Relaxed structures from a DFT study of SiI2CH3 adsorbed on Mo(110)

They can include metastable forms and reference structures, such as a clean host or a free molecule. Learned potentials proposed many of the starting structures, and made any amorphous part.

A slab (CH3I2Mo64Si), relaxed in rev-vdW-DF2 with the first 32 atoms held:
71
Lattice="10.9074 0 0 -3.6358 10.2836 0 0 0 25" pbc="T T F"
Mo 0 0 6
Mo 2.727 0 6
Mo 5.454 0 6
Mo 8.181 0 6
Mo -0.909 2.571 6
Mo 1.818 2.571 6
Mo 4.545 2.571 6
Mo 7.272 2.571 6
Mo -1.818 5.142 6
Mo 0.909 5.142 6
Mo 3.636 5.142 6
Mo 6.363 5.142 6
Mo -2.727 7.713 6
Mo 0 7.713 6
Mo 2.727 7.713 6
Mo 5.454 7.713 6
Mo 0.909 1.285 8.226
Mo 3.636 1.285 8.226
Mo 6.363 1.285 8.226
Mo 9.089 1.285 8.226
Mo 0 3.856 8.226
Mo 2.727 3.856 8.226
Mo 5.454 3.856 8.226
Mo 8.181 3.856 8.226
Mo -0.909 6.427 8.226
Mo 1.818 6.427 8.226
Mo 4.545 6.427 8.226
Mo 7.272 6.427 8.226
Mo -1.818 8.998 8.226
Mo 0.909 8.998 8.226
Mo 3.636 8.998 8.226
Mo 6.363 8.998 8.226
Mo 7.266 2.564 10.446
Mo 3.64 5.156 10.441
Mo 0.012 7.721 10.441
Mo 7.267 10.276 10.446
Mo 2.723 0.001 10.461
Mo 5.45 0.004 10.464
Mo -0.906 2.575 10.48
Mo 1.802 2.577 10.468
Mo 4.544 2.573 10.461
Mo -1.806 5.129 10.468
Mo 0.909 5.141 10.494
Mo 6.365 5.138 10.461
Mo -2.724 7.712 10.461
Mo 2.727 7.713 10.464
Mo 5.459 7.71 10.464
Mo 4.542 10.28 10.469
Mo 3.679 1.243 12.608
Mo 0.897 1.25 12.595
Mo 6.357 1.284 12.613
Mo 9.065 1.251 12.589
Mo 2.769 3.836 12.594
Mo 8.152 3.833 12.595
Mo 5.451 3.852 12.599
Mo 4.56 6.427 12.597
Mo -0.942 6.46 12.594
Mo 1.834 6.451 12.635
Mo 7.217 6.454 12.609
Mo -1.821 8.995 12.6
Mo 0.905 9.013 12.597
Mo 3.642 9.007 12.595
Mo 6.364 8.991 12.613
Mo -0.006 3.848 12.704
H 2.497 5.807 14.829
H 1.002 6.873 14.842
I 1.677 2.806 14.994
I -1.551 5.088 14.993
C 1.731 6.306 15.486
H 2.273 7.056 16.085
Si 0.833 5.038 16.593

A slab (CH3I2Mo64Si), relaxed in rev-vdW-DF2 with the first 32 atoms held:
71
Lattice="10.9074 0 0 -3.6358 10.2836 0 0 0 25" pbc="T T F"
Mo 0 0 6
Mo 2.727 0 6
Mo 5.454 0 6
Mo 8.181 0 6
Mo -0.909 2.571 6
Mo 1.818 2.571 6
Mo 4.545 2.571 6
Mo 7.272 2.571 6
Mo -1.818 5.142 6
Mo 0.909 5.142 6
Mo 3.636 5.142 6
Mo 6.363 5.142 6
Mo -2.727 7.713 6
Mo 0 7.713 6
Mo 2.727 7.713 6
Mo 5.454 7.713 6
Mo 0.909 1.285 8.226
Mo 3.636 1.285 8.226
Mo 6.363 1.285 8.226
Mo 9.089 1.285 8.226
Mo 0 3.856 8.226
Mo 2.727 3.856 8.226
Mo 5.454 3.856 8.226
Mo 8.181 3.856 8.226
Mo -0.909 6.427 8.226
Mo 1.818 6.427 8.226
Mo 4.545 6.427 8.226
Mo 7.272 6.427 8.226
Mo -1.818 8.998 8.226
Mo 0.909 8.998 8.226
Mo 3.636 8.998 8.226
Mo 6.363 8.998 8.226
Mo 6.371 5.152 10.445
Mo 2.724 0.004 10.463
Mo 10.904 0.003 10.463
Mo 1.814 2.574 10.456
Mo 4.55 2.573 10.469
Mo 7.269 2.569 10.488
Mo 9.997 2.568 10.465
Mo -1.815 5.143 10.468
Mo 0.918 5.145 10.451
Mo 3.642 5.137 10.462
Mo -2.727 7.715 10.462
Mo 0 7.714 10.471
Mo 2.727 7.711 10.463
Mo 5.453 7.713 10.46
Mo 1.818 10.275 10.461
Mo 4.534 10.277 10.452
Mo 6.399 1.229 12.63
Mo 0.939 1.261 12.604
Mo 3.606 1.278 12.582
Mo 9.126 1.257 12.63
Mo 0.033 3.852 12.612
Mo 2.689 3.865 12.604
Mo 5.41 3.875 12.639
Mo 8.15 3.917 12.598
Mo 1.822 6.426 12.607
Mo 4.548 6.422 12.595
Mo 7.276 6.439 12.609
Mo -0.91 6.46 12.591
Mo -1.821 8.996 12.615
Mo 0.912 8.977 12.598
Mo 3.628 8.99 12.61
Mo 6.361 9.002 12.599
I 9.452 2.871 14.993
I 5.404 2.418 15.078
H 6.998 5.412 15.265
C 7.118 5.245 16.354
H 7.984 5.836 16.698
Si 7.358 3.419 16.832
H 6.218 5.637 16.858

A slab (CH3I2Mo64Si), relaxed in rev-vdW-DF2 with the first 32 atoms held:
71
Lattice="10.9074 0 0 -3.6358 10.2836 0 0 0 25" pbc="T T F"
Mo 0 0 6
Mo 2.727 0 6
Mo 5.454 0 6
Mo 8.181 0 6
Mo -0.909 2.571 6
Mo 1.818 2.571 6
Mo 4.545 2.571 6
Mo 7.272 2.571 6
Mo -1.818 5.142 6
Mo 0.909 5.142 6
Mo 3.636 5.142 6
Mo 6.363 5.142 6
Mo -2.727 7.713 6
Mo 0 7.713 6
Mo 2.727 7.713 6
Mo 5.454 7.713 6
Mo 0.909 1.285 8.226
Mo 3.636 1.285 8.226
Mo 6.363 1.285 8.226
Mo 9.089 1.285 8.226
Mo 0 3.856 8.226
Mo 2.727 3.856 8.226
Mo 5.454 3.856 8.226
Mo 8.181 3.856 8.226
Mo -0.909 6.427 8.226
Mo 1.818 6.427 8.226
Mo 4.545 6.427 8.226
Mo 7.272 6.427 8.226
Mo -1.818 8.998 8.226
Mo 0.909 8.998 8.226
Mo 3.636 8.998 8.226
Mo 6.363 8.998 8.226
Mo 6.372 5.151 10.445
Mo 2.724 0.004 10.463
Mo 10.904 0.003 10.463
Mo 1.814 2.574 10.456
Mo 4.55 2.573 10.469
Mo 7.269 2.569 10.488
Mo 9.997 2.569 10.465
Mo -1.815 5.143 10.468
Mo 0.918 5.146 10.451
Mo 3.642 5.137 10.462
Mo -2.727 7.715 10.462
Mo 0 7.714 10.471
Mo 2.727 7.711 10.463
Mo 5.453 7.712 10.46
Mo 1.818 10.275 10.461
Mo 4.534 10.277 10.452
Mo 6.399 1.229 12.63
Mo 0.939 1.26 12.604
Mo 3.606 1.278 12.582
Mo 9.126 1.257 12.629
Mo 0.033 3.851 12.612
Mo 2.689 3.865 12.604
Mo 5.41 3.875 12.639
Mo 8.15 3.916 12.598
Mo 1.822 6.426 12.607
Mo 4.548 6.422 12.595
Mo 7.275 6.439 12.609
Mo -0.911 6.46 12.591
Mo -1.821 8.996 12.615
Mo 0.912 8.976 12.598
Mo 3.627 8.991 12.61
Mo 6.361 9.001 12.599
I 9.454 2.87 14.994
I 5.404 2.42 15.078
H 7.005 5.418 15.26
C 7.12 5.25 16.349
H 7.984 5.841 16.698
Si 7.359 3.424 16.829
H 6.217 5.642 16.848

A slab (CH3I2Mo64Si), relaxed in rev-vdW-DF2 with the first 32 atoms held:
71
Lattice="10.9074 0 0 -3.6358 10.2836 0 0 0 25" pbc="T T F"
Mo 0 0 6
Mo 2.727 0 6
Mo 5.454 0 6
Mo 8.181 0 6
Mo -0.909 2.571 6
Mo 1.818 2.571 6
Mo 4.545 2.571 6
Mo 7.272 2.571 6
Mo -1.818 5.142 6
Mo 0.909 5.142 6
Mo 3.636 5.142 6
Mo 6.363 5.142 6
Mo -2.727 7.713 6
Mo 0 7.713 6
Mo 2.727 7.713 6
Mo 5.454 7.713 6
Mo 0.909 1.285 8.226
Mo 3.636 1.285 8.226
Mo 6.363 1.285 8.226
Mo 9.089 1.285 8.226
Mo 0 3.856 8.226
Mo 2.727 3.856 8.226
Mo 5.454 3.856 8.226
Mo 8.181 3.856 8.226
Mo -0.909 6.427 8.226
Mo 1.818 6.427 8.226
Mo 4.545 6.427 8.226
Mo 7.272 6.427 8.226
Mo -1.818 8.998 8.226
Mo 0.909 8.998 8.226
Mo 3.636 8.998 8.226
Mo 6.363 8.998 8.226
Mo 2.718 7.703 10.445
Mo 2.729 0.002 10.465
Mo 5.457 0.002 10.487
Mo -0.906 2.567 10.463
Mo 1.821 2.568 10.463
Mo 4.555 2.578 10.452
Mo 7.272 2.58 10.461
Mo -1.817 5.141 10.471
Mo 0.909 5.14 10.462
Mo 3.637 5.142 10.46
Mo 6.362 5.143 10.463
Mo -0.003 7.712 10.468
Mo 5.447 7.718 10.462
Mo 8.172 7.709 10.451
Mo -3.632 10.28 10.456
Mo 4.539 10.282 10.469
Mo 0.879 1.31 12.604
Mo 3.6 1.314 12.629
Mo 6.327 1.342 12.63
Mo 9.119 1.293 12.582
Mo 0.003 3.858 12.615
Mo 2.728 3.853 12.599
Mo 5.462 3.864 12.61
Mo 8.177 3.878 12.598
Mo -0.907 6.395 12.592
Mo 1.814 6.415 12.609
Mo 4.542 6.433 12.595
Mo 7.267 6.428 12.607
Mo 0.939 8.938 12.598
Mo -1.851 9.003 12.612
Mo 3.679 8.979 12.639
Mo 6.401 8.989 12.604
I -0.362 9.984 14.994
I 7.325 0.155 15.077
H 2.091 7.442 15.27
C 1.973 7.613 16.358
H 1.107 7.024 16.707
Si 1.734 9.44 16.833
H 2.874 7.221 16.862

A slab (CH3I2Mo64Si), relaxed in rev-vdW-DF2 with the first 32 atoms held:
71
Lattice="10.9074 0 0 -3.6358 10.2836 0 0 0 25" pbc="T T F"
Mo 0 0 6
Mo 2.727 0 6
Mo 5.454 0 6
Mo 8.181 0 6
Mo -0.909 2.571 6
Mo 1.818 2.571 6
Mo 4.545 2.571 6
Mo 7.272 2.571 6
Mo -1.818 5.142 6
Mo 0.909 5.142 6
Mo 3.636 5.142 6
Mo 6.363 5.142 6
Mo -2.727 7.713 6
Mo 0 7.713 6
Mo 2.727 7.713 6
Mo 5.454 7.713 6
Mo 0.909 1.285 8.226
Mo 3.636 1.285 8.226
Mo 6.363 1.285 8.226
Mo 9.089 1.285 8.226
Mo 0 3.856 8.226
Mo 2.727 3.856 8.226
Mo 5.454 3.856 8.226
Mo 8.181 3.856 8.226
Mo -0.909 6.427 8.226
Mo 1.818 6.427 8.226
Mo 4.545 6.427 8.226
Mo 7.272 6.427 8.226
Mo -1.818 8.998 8.226
Mo 0.909 8.998 8.226
Mo 3.636 8.998 8.226
Mo 6.363 8.998 8.226
Mo 8.187 0.003 10.452
Mo 10.905 -0.001 10.457
Mo -0.906 2.572 10.46
Mo 1.819 2.574 10.453
Mo 4.544 2.573 10.463
Mo 7.269 2.571 10.477
Mo -1.808 5.144 10.462
Mo 0.911 5.142 10.465
Mo 3.64 5.139 10.455
Mo 6.364 5.142 10.47
Mo -0.014 7.707 10.461
Mo 2.722 7.72 10.477
Mo 5.446 7.716 10.456
Mo 8.177 7.713 10.463
Mo -0.904 10.28 10.462
Mo 1.82 10.269 10.467
Mo 0.9 1.291 12.601
Mo 3.608 1.296 12.59
Mo 6.4 1.301 12.58
Mo 9.151 1.258 12.604
Mo 2.717 3.847 12.611
Mo 8.223 3.839 12.602
Mo 0.008 3.85 12.61
Mo -0.925 6.431 12.6
Mo 1.822 6.399 12.579
Mo 4.555 6.413 12.608
Mo 7.264 6.443 12.593
Mo -1.81 8.99 12.608
Mo 0.845 9.038 12.65
Mo 3.679 8.968 12.644
Mo 6.353 9.004 12.606
Mo 5.376 3.903 12.653
I 6.683 3.024 15
H 3.681 1.363 15.129
I 2.25 8.825 15.106
C 3.887 1.246 16.217
H 3.248 0.422 16.577
Si 5.705 0.894 16.636
H 3.562 2.18 16.706
